Relaxed surfaces of Sc2Ni2GeTe (I-42d)

Miller indices refer to the conventional cell with roughly a = 6.0 Å, c = 11.9 Å. A slab's termination, or an adsorbate's site, needn't be the most stable one. Unless it was free, the lattice is the bulk crystal's, which may come from another functional.

A (101) slab (8 Ge, 16 Ni, 16 Sc and 8 Te atoms), relaxed in r2SCAN with the first 14 atoms held:
48
Lattice="7.2969 0 0 -2.4244 10.8846 0 0 0 25.5639" pbc="T T F"
Ni 0.009 4.896 11.423
Ni 2.445 10.338 11.423
Sc 3.555 1.675 12.068
Te 4.861 4.357 12.115
Sc -1.305 7.117 12.068
Te 0 9.799 12.115
Ni 1.221 1.118 12.782
Ni 3.657 6.56 12.782
Te 6.073 0.548 13.448
Te 1.212 5.99 13.448
Sc 0.081 3.23 13.496
Sc 2.517 8.672 13.496
Ni 4.846 2.73 14.14
Ni -0.015 8.173 14.14
Ni 3.546 0.088 7.793
Te -1.316 10.23 7.93
Te 3.597 4.825 7.965
Sc 2.477 2.102 8.367
Sc 5.014 7.372 8.399
Ni -0.017 1.631 8.965
Ni 2.45 7.028 8.961
Ge 4.918 1.134 9.434
Sc 6.151 3.877 9.408
Ge 0.041 6.556 9.504
Sc 1.269 9.206 9.49
Ni -1.253 8.684 10.146
Ni 3.645 3.244 10.158
Sc 7.224 0.033 10.701
Sc 2.366 5.473 10.71
Ge 1.186 2.773 10.794
Ge 3.638 8.199 10.777
Ge 2.471 2.2 14.794
Ge 4.9 7.632 14.762
Sc 3.698 4.877 14.856
Sc -1.139 10.313 14.86
Ni 1.21 4.315 15.416
Ni 3.637 9.781 15.407
Ge 6.058 3.853 16.057
Sc -0.069 6.542 16.074
Ge 1.213 9.34 16.137
Sc 4.85 1.187 16.157
Ni 2.41 0.561 16.597
Ni 4.826 5.944 16.608
Sc 0.919 2.68 17.165
Sc 3.559 8.142 17.199
Te 2.389 5.295 17.647
Te 4.861 10.799 17.583
Ni 1.338 7.616 17.772

A (101) slab (8 Ge, 16 Ni, 16 Sc and 8 Te atoms), relaxed in r2SCAN:
48
Lattice="5.9627 0 0 0 13.3201 0 0 0 25.5639" pbc="T T F"
Ni 1.438 9.874 7.79
Te 3.062 7.928 7.915
Te 0.126 1.328 7.981
Sc 3.136 1.573 8.413
Sc 0.041 8.064 8.361
Ni 1.495 5.968 8.959
Ni 4.498 12.713 8.97
Sc 5.869 4.025 9.41
Ge 5.91 10.704 9.433
Ge 2.912 4.019 9.509
Sc 2.993 10.732 9.488
Ni 1.506 1.998 10.163
Ni 4.49 8.639 10.151
Sc 2.963 6.587 10.703
Sc 0.001 13.25 10.711
Ge 5.916 6.602 10.786
Ge 2.948 13.31 10.793
Ni 4.475 4.672 11.417
Ni 1.502 11.343 11.433
Sc 5.953 9.223 12.049
Sc 2.963 2.574 12.084
Te 5.936 2.661 12.12
Te 2.96 9.319 12.126
Ni 4.422 0.662 12.789
Ni 1.441 7.313 12.775
Te 2.955 5.315 13.444
Te 5.941 11.977 13.438
Sc 5.944 5.402 13.48
Sc 2.972 12.072 13.515
Ni 1.494 3.303 14.147
Ni 4.483 9.953 14.131
Ge 2.935 1.373 14.778
Ge 5.929 7.985 14.771
Sc 5.944 1.388 14.861
Sc 2.982 8.045 14.852
Ni 4.488 5.977 15.401
Ni 1.508 12.656 15.412
Ge 5.894 3.956 16.054
Sc 0.012 10.563 16.076
Ge 2.929 10.591 16.131
Sc 2.887 3.95 16.154
Ni 4.476 2.008 16.605
Ni 1.516 8.583 16.594
Sc 0.155 6.402 17.15
Sc 3.022 13.232 17.203
Te 0.08 0.048 17.648
Te 3.107 6.648 17.582
Ni 4.42 11.421 17.774

A (101) slab (4 Ge, 8 Ni, 8 Sc and 4 Te atoms), relaxed in r2SCAN with the first 9 atoms held:
24
Lattice="5.9627 0 0 -2.9814 6.66 0 0 0 24.8974" pbc="T T F"
Sc 2.981 6.558 10.735
Ge 0 6.654 10.782
Ni -1.491 4.668 11.423
Sc 2.981 2.561 12.068
Te 0 2.656 12.115
Ni 4.443 0.658 12.782
Te 2.981 5.319 13.448
Sc 0 5.414 13.496
Ni 1.491 3.308 14.14
Ni 4.442 3.226 7.776
Te 0.101 1.273 7.911
Sc 3.035 1.416 8.343
Ni 1.541 6.021 8.961
Ge 2.949 4.035 9.433
Sc 0.021 4.065 9.486
Ni 1.528 1.98 10.151
Ge 2.949 1.357 14.787
Sc -0.006 1.398 14.856
Ni -1.464 5.992 15.408
Sc 2.897 3.945 16.149
Ge -0.068 3.961 16.06
Ni 4.482 1.984 16.601
Sc 0.171 6.419 17.148
Te 0.13 0.008 17.574

A (100) slab (8 Ge, 16 Ni, 16 Sc and 8 Te atoms), relaxed in r2SCAN:
48
Lattice="5.9627 0 0 0 11.911 0 0 0 26.8255" pbc="T T F"
Ni 1.493 7.352 7.827
Ni 4.581 10.344 7.794
Te 2.955 0.074 8.762
Te 0.044 2.968 8.819
Sc 5.795 5.974 8.918
Ge 0.036 8.871 8.928
Ge 2.966 5.945 9.015
Sc 2.988 8.82 8.957
Sc 3.046 3.226 9.067
Sc 0.01 11.803 9.081
Ni 4.457 1.509 10.465
Ni 1.496 4.462 10.48
Ni 4.477 7.45 10.458
Ni 1.477 10.43 10.463
Ge 0.005 0.012 11.939
Sc 2.992 0.114 11.866
Sc 5.951 2.886 11.882
Ge 2.972 2.989 11.939
Sc 2.965 5.86 11.937
Te 5.95 5.965 11.943
Te 2.995 8.944 11.946
Sc 0.014 9.045 11.915
Ni 1.495 1.499 13.357
Ni 4.433 4.476 13.417
Ni 4.511 10.432 13.408
Ni 1.486 7.454 13.469
Te 2.994 0.009 14.883
Te 5.949 2.988 14.88
Sc 2.967 3.09 14.91
Ge 2.976 5.968 14.886
Sc 2.993 8.841 14.943
Ge 0.009 8.944 14.887
Sc 0.017 11.816 14.888
Sc 5.952 6.07 14.96
Ni 1.485 10.418 16.346
Ni 4.467 1.495 16.368
Ni 1.505 4.475 16.362
Ni 4.487 7.465 16.36
Sc 2.971 5.847 17.744
Sc 5.898 9.181 17.758
Ge 0.015 11.9 17.81
Sc 3.149 0.019 17.907
Ge 2.946 2.916 17.897
Sc 5.957 2.864 17.869
Te 2.937 8.923 18.007
Te 0.026 6.029 18.064
Ni 1.488 1.396 18.999
Ni 4.363 4.389 19.032

A (110) slab (6 Ge, 12 Ni, 12 Sc and 6 Te atoms), relaxed in r2SCAN:
36
Lattice="7.2969 0 0 -2.4244 6.8824 0 0 0 25.4811" pbc="T T F"
Te 1.229 6.865 7.311
Sc 1.181 1.895 7.522
Sc 3.697 5.018 7.508
Ge 5.992 3.486 7.608
Ni -1.181 5.938 7.643
Ni 3.671 2.604 7.657
Te 7.283 0.021 9.533
Sc 4.754 1.719 9.599
Ni 0.059 2.583 9.571
Ge 2.433 3.453 9.601
Sc 0.115 5.144 9.582
Ni 2.46 5.979 9.602
Ge 3.644 0.001 11.702
Sc 1.3 1.658 11.679
Ni 3.632 2.565 11.682
Te 6.077 3.451 11.685
Sc 3.576 5.23 11.678
Ni -1.205 6.052 11.706
Ge 7.293 0.001 13.779
Sc 4.949 1.658 13.802
Ni -0.016 2.565 13.799
Te 2.428 3.451 13.796
Sc -0.072 5.23 13.803
Ni 2.444 6.052 13.776
Te 3.635 0.021 15.948
Sc 1.106 1.719 15.882
Ni 3.708 2.583 15.91
Ge -1.216 3.453 15.88
Sc 3.764 5.144 15.9
Ni -1.188 5.979 15.879
Ni 0.022 2.604 17.824
Ni 2.467 5.938 17.838
Ge 2.343 3.486 17.873
Sc 4.829 1.895 17.959
Sc 0.049 5.018 17.973
Te 4.877 6.865 18.17

A (112) slab (6 Ge, 12 Ni, 12 Sc and 6 Te atoms), relaxed in r2SCAN with the first 12 atoms held:
36
Lattice="7.2969 0 0 0 8.4326 0 0 0 23.5646" pbc="T T F"
Sc 7.204 4.216 10.891
Sc 3.555 6.324 10.891
Sc 0.081 0 11.015
Sc 3.73 2.108 11.015
Ni 4.846 0.02 11.83
Ni 1.198 2.088 11.83
Ni 4.869 4.196 11.797
Ni 1.221 6.345 11.797
Ge 2.424 0 12.673
Ge 6.073 2.108 12.673
Te 2.424 4.216 12.673
Te 6.073 6.324 12.673
Sc 6.006 2.222 7.494
Sc 2.358 8.319 7.494
Sc 2.489 4.299 7.578
Sc 6.138 6.242 7.578
Ni 3.669 2.144 8.365
Ni 7.279 4.242 8.393
Ni 3.631 6.299 8.393
Ni 0.021 8.397 8.365
Te 4.88 0.012 9.201
Te 1.232 2.096 9.201
Ge 4.845 4.214 9.221
Ge 1.197 6.327 9.221
Sc 4.83 0.096 14.398
Sc 1.181 2.012 14.398
Sc 4.858 4.116 14.442
Sc 1.209 6.424 14.442
Ni 6.135 2.172 15.296
Ni 2.349 4.305 15.265
Ni 5.997 6.236 15.265
Ni 2.486 8.369 15.296
Ge 0.004 4.241 15.703
Ge 3.652 6.3 15.703
Te 3.605 2.139 16.205
Te 7.253 8.402 16.205

A (103) slab (16 Ge, 32 Ni, 32 Sc and 16 Te atoms), relaxed in r2SCAN with the first 34 atoms held:
96
Lattice="11.1514 0 0 3.1883 11.4913 0 0 0 28.119" pbc="T T F"
Te 11.937 2.876 11.994
Te 13.531 8.622 11.994
Sc 1.64 5.733 12.083
Sc 3.234 11.479 12.083
Ni 3.182 3.788 12.407
Ni 4.777 9.533 12.407
Sc 5.507 4.66 12.731
Sc 7.101 10.406 12.731
Te 4.767 1.771 12.82
Te 6.361 7.517 12.82
Ni 7.179 2.649 13.217
Ni 8.773 8.395 13.217
Ge 8.749 0.667 13.646
Sc 9.489 3.555 13.558
Ge 10.343 6.412 13.646
Sc 11.083 9.301 13.558
Ni 11.13 1.523 14.059
Ni 12.724 7.269 14.059
Ge 3.173 5.308 14.473
Ge 4.767 11.053 14.473
Sc 2.433 2.419 14.561
Sc 4.027 8.165 14.561
Ni 3.945 0.452 14.901
Ni 5.539 6.198 14.901
Te 7.154 4.203 15.299
Te 8.749 9.949 15.299
Sc 6.414 1.314 15.388
Sc 8.008 7.06 15.388
Ni 9.551 5.115 15.712
Ni 11.145 10.86 15.712
Sc 10.282 0.241 16.036
Sc 11.876 5.987 16.036
Te 11.136 3.098 16.125
Te 12.73 8.844 16.125
Ni 12.969 10.27 7.647
Sc 4.108 11.37 7.949
Ge 1.577 2.677 7.97
Sc 2.292 5.324 8.037
Ge 3.202 8.487 7.974
Ni 3.911 3.533 8.445
Ni 5.478 9.294 8.439
Te 7.184 7.264 8.547
Te 5.628 1.51 8.563
Sc 6.33 4.425 8.839
Sc 7.913 10.179 8.844
Ni 7.934 2.48 9.278
Ni 9.468 8.222 9.288
Sc 10.407 3.381 9.391
Te 9.53 0.506 9.452
Te 11.098 6.229 9.472
Sc 11.896 9.089 9.505
Ni 2.409 7.036 9.898
Ni 0.795 1.289 9.973
Sc 3.153 2.184 10.255
Ge 3.96 5.088 10.333
Sc 4.746 7.926 10.255
Ge 5.546 10.834 10.351
Ni 4.755 0.159 10.773
Ni 6.345 5.906 10.765
Ge 7.994 4.013 11.136
Sc 7.205 1.086 11.236
Sc 8.793 6.832 11.242
Ge 9.555 9.758 11.162
Ni 10.324 4.861 11.603
Ni 11.914 10.617 11.609
Ni 2.388 3.968 16.516
Ni 3.994 9.721 16.51
Sc 4.716 4.867 16.877
Sc 6.307 10.619 16.883
Ge 3.949 2.04 16.981
Ge 5.572 7.77 16.958
Ni 6.333 2.812 17.346
Ni 7.933 8.562 17.354
Ge 7.967 0.879 17.766
Ge 9.555 6.631 17.787
Sc 8.751 3.723 17.864
Sc 10.342 9.469 17.865
Ni 10.312 1.742 18.146
Ni 11.886 7.502 18.219
Te 2.427 5.542 18.644
Sc 3.217 8.405 18.615
Sc 1.558 2.741 18.728
Te 4.018 11.317 18.671
Ni 3.22 0.691 18.842
Ni 4.845 6.412 18.829
Sc 5.6 1.536 19.27
Sc 7.182 7.283 19.283
Te 6.298 4.408 19.569
Te 7.895 10.17 19.56
Ni 8.801 5.272 19.675
Ni 10.416 11.015 19.679
Ge 10.359 3.335 20.149
Sc 11.108 5.975 20.084
Ge 11.952 9.152 20.147
Sc 9.476 0.597 20.169
Ni 2.907 9.967 20.473

A (102) slab (10 Ge, 20 Ni, 20 Sc and 10 Te atoms), relaxed in r2SCAN:
60
Lattice="5.9627 0 0 0 16.8549 0 0 0 23.4785" pbc="T T F"
Sc 0.028 2.088 7.428
Te 3.013 10.544 7.385
Te 2.999 14.786 7.383
Sc 5.941 6.404 7.547
Sc 0.006 14.656 7.582
Ni 1.512 0.048 7.665
Ge 2.801 2.073 7.687
Ni 1.556 4.19 7.689
Ge 2.786 6.281 7.678
Ni 1.491 8.354 7.703
Sc 0.021 10.52 7.69
Ni 1.493 12.645 7.714
Sc 3.027 8.39 9.548
Te 5.955 0.013 9.62
Ni 4.471 2.087 9.606
Sc 2.99 4.128 9.621
Te 5.947 4.211 9.618
Ni 4.505 6.341 9.595
Ge 0.002 8.395 9.631
Ni 4.543 10.538 9.638
Ge 5.951 12.627 9.633
Sc 2.992 0.004 9.731
Sc 3.006 12.725 9.666
Ni 4.519 14.717 9.658
Ge 2.982 2.099 11.741
Te 2.978 6.313 11.749
Ni 1.463 8.42 11.739
Sc 0.006 10.457 11.67
Te 2.978 10.526 11.73
Ni 1.483 12.656 11.697
Sc 0.011 14.673 11.674
Ge 2.982 14.74 11.738
Ni 1.501 16.847 11.739
Sc 0.011 2.166 11.805
Ni 1.483 4.183 11.781
Sc 0.006 6.383 11.808
Sc 2.992 16.836 13.748
Ni 4.519 2.123 13.821
Sc 3.006 4.114 13.812
Ge 5.951 4.212 13.845
Ni 4.543 6.302 13.84
Ge 0.002 8.444 13.847
Sc 3.027 8.45 13.93
Ni 4.505 10.499 13.884
Te 5.947 12.629 13.861
Sc 2.99 12.712 13.858
Ni 4.471 14.752 13.873
Te 5.955 16.826 13.859
Ni 1.493 4.194 15.765
Sc 0.021 6.32 15.788
Ni 1.491 8.485 15.776
Ge 2.786 10.558 15.801
Ni 1.556 12.65 15.789
Ge 2.801 14.766 15.791
Ni 1.512 16.792 15.813
Sc 0.006 2.183 15.896
Sc 5.941 10.436 15.932
Te 2.999 2.053 16.096
Te 3.013 6.295 16.093
Sc 0.028 14.752 16.051

A (213) slab (10 Ge, 20 Ni, 20 Sc and 10 Te atoms), relaxed in r2SCAN with the first 22 atoms held:
60
Lattice="7.2969 0 0 2.4362 13.1086 0 0 0 25.9088" pbc="T T F"
Ni 8.494 8.566 10.998
Sc 3.555 12.901 11.205
Ge 2.424 6.33 11.264
Ni 4.869 10.609 11.52
Ge 6.073 8.364 11.818
Sc 4.942 1.794 11.877
Ni 8.518 12.682 12.084
Sc 1.293 3.828 12.431
Te 2.424 10.399 12.371
Ni 2.41 1.599 12.669
Sc 4.768 5.895 12.865
Te 6.073 12.433 12.925
Ni 6.058 3.595 13.212
Sc 8.416 7.929 13.419
Ge 7.285 1.358 13.478
Ni 2.433 5.637 13.734
Ge 3.637 3.393 14.031
Sc 4.942 9.931 14.091
Ni 6.082 7.711 14.298
Te 7.285 5.427 14.585
Sc 8.59 11.965 14.644
Ni 2.41 9.736 14.883
Sc 2.559 11.847 7.664
Te 4.912 7.209 7.885
Ni 3.781 9.601 7.92
Sc 3.667 0.653 8.051
Sc 7.219 2.669 8.446
Te 8.537 9.281 8.36
Ni 7.319 11.613 8.399
Ni 1.201 0.501 8.829
Sc 3.544 4.879 8.99
Ge 4.923 11.361 9.054
Ni 4.876 2.476 9.331
Ge 6.05 0.29 9.605
Sc 7.357 6.835 9.584
Ni 1.219 4.564 9.904
Te 2.439 2.323 10.16
Sc 3.727 8.775 10.17
Ni 4.854 6.551 10.484
Te 6.087 4.307 10.683
Sc 7.227 10.825 10.66
Te 3.612 7.456 15.123
Sc 2.347 0.952 15.163
Ni 6.082 11.712 15.399
Ge 7.331 9.503 15.638
Sc 6.053 2.85 15.674
Ni 7.321 0.6 16.001
Ge 3.664 11.528 16.167
Sc 2.408 4.856 16.251
Ni 3.687 2.773 16.545
Te 4.821 0.41 16.93
Sc 6.051 7.105 16.917
Ni 7.203 4.869 17.105
Sc 2.455 9.216 17.3
Te 1.167 2.501 17.465
Ge 4.866 4.644 17.522
Ni 3.516 6.63 17.508
Sc 5.935 10.953 17.62
Ni 7.436 8.792 17.937
Ge 1.256 6.732 18.12
